Relaxed surfaces of AcTh2P3 (Immm)

Miller indices refer to the conventional cell with roughly a = 4.2 Å, b = 12.7 Å, c = 6.0 Å. A slab's termination, or an adsorbate's site, needn't be the most stable one. Unless it was free, the lattice is the bulk crystal's, which may come from another functional.

A (001) slab (5 Ac, 15 P and 10 Th atoms), relaxed in r2SCAN:
30
Lattice="4.2272 0 0 0 12.748 0 0 0 27.8247" pbc="T T F"
P 2.114 6.374 7.767
Ac 0 0 7.88
P 2.114 2.3 7.937
P 2.114 10.448 7.937
Th 0 4.315 8.122
Th 0 8.433 8.122
P 0 0 10.842
Th 2.114 2.085 10.932
P 0 4.113 10.949
Ac 2.114 6.374 10.905
P 0 8.635 10.949
Th 2.114 10.663 10.932
Ac 0 0 13.912
P 2.114 2.259 13.912
Th 0 4.272 13.912
P 2.114 6.374 13.912
Th 0 8.476 13.912
P 2.114 10.489 13.912
Th 2.114 2.085 16.893
P 0 4.113 16.876
Ac 2.114 6.374 16.92
P 0 8.635 16.876
Th 2.114 10.663 16.893
P 0 0 16.982
Th 0 4.315 19.702
Th 0 8.433 19.702
Ac 0 0 19.945
P 2.114 2.3 19.888
P 2.114 10.448 19.888
P 2.114 6.374 20.057

A (001) slab with Ac2 beyond the crystal's formula (10 Ac, 24 P and 16 Th atoms), relaxed in r2SCAN:
50
Lattice="4.2272 0 0 0 25.4959 0 0 0 27.8247" pbc="T T F"
P 2.114 19.122 7.775
Ac 0 12.898 7.91
Ac 0 25.346 7.91
P 2.114 15.058 7.962
P 2.114 23.186 7.962
Th 0 17.082 8.146
Th 0 21.162 8.146
P 0 0.015 10.849
P 0 12.733 10.849
P 0 4.093 10.91
Ac 2.114 6.374 10.925
P 0 8.655 10.91
Th 2.114 14.824 10.944
Ac 2.114 19.122 10.915
Th 2.114 23.42 10.944
Th 2.114 2.114 11.035
Th 2.114 10.634 11.035
P 0 16.865 10.964
P 0 21.379 10.964
P 2.114 2.247 13.912
Th 0 4.297 13.912
P 2.114 6.374 13.912
Th 0 8.451 13.912
P 2.114 10.501 13.912
Ac 0 12.777 13.912
P 2.114 15.013 13.912
Th 0 17.02 13.912
P 2.114 19.122 13.912
Th 0 21.224 13.912
P 2.114 23.231 13.912
Ac 0 25.467 13.912
Th 2.114 2.114 16.79
Th 2.114 10.634 16.79
P 0 4.093 16.915
Ac 2.114 6.374 16.9
P 0 8.655 16.915
Th 2.114 14.824 16.881
P 0 16.865 16.861
Ac 2.114 19.122 16.91
P 0 21.379 16.861
Th 2.114 23.42 16.881
P 0 0.015 16.975
P 0 12.733 16.975
Th 0 17.082 19.678
Th 0 21.162 19.678
Ac 0 12.898 19.915
P 2.114 15.058 19.863
P 2.114 23.186 19.863
Ac 0 25.346 19.915
P 2.114 19.122 20.049

A (001) slab with Ac2P2Th2 beyond the crystal's formula (8 Ac, 20 P and 14 Th atoms), relaxed in r2SCAN:
42
Lattice="4.2272 0 0 0 25.4959 0 0 0 24.8185" pbc="T T F"
Ac 0 12.916 7.802
P 2.114 15.068 7.928
P 2.114 19.104 7.879
P 2.114 2.106 7.976
P 2.114 23.102 8.045
Ac 0 25.328 8.06
Th 0 3.931 8.194
Th 0 17.084 8.169
Th 0 21.153 8.245
Ac 2.114 6.453 10.748
P 0 12.759 10.72
P 0 8.704 10.778
P 0 4.119 10.906
Th 2.114 10.669 10.914
Th 2.114 14.834 10.911
Th 2.114 2.042 11.011
P 0 16.866 10.958
Ac 2.114 19.106 11.043
P 0 25.451 11.049
P 0 21.346 11.066
Th 2.114 23.376 11.056
Th 0 4.331 13.807
P 2.114 6.419 13.769
Th 0 8.494 13.762
P 2.114 10.524 13.753
Ac 0 12.764 13.776
P 2.114 2.255 13.913
P 2.114 15.003 13.86
Th 0 17.036 13.907
Th 0 21.201 13.904
P 2.114 23.166 14.041
P 2.114 19.11 14.098
Ac 0 25.417 14.07
Th 2.114 2.443 16.625
Th 2.114 10.716 16.574
Th 2.114 14.786 16.649
P 0 4.268 16.842
Ac 2.114 6.542 16.759
P 0 8.768 16.774
P 0 12.766 16.939
P 0 16.802 16.891
Ac 2.114 18.954 17.016
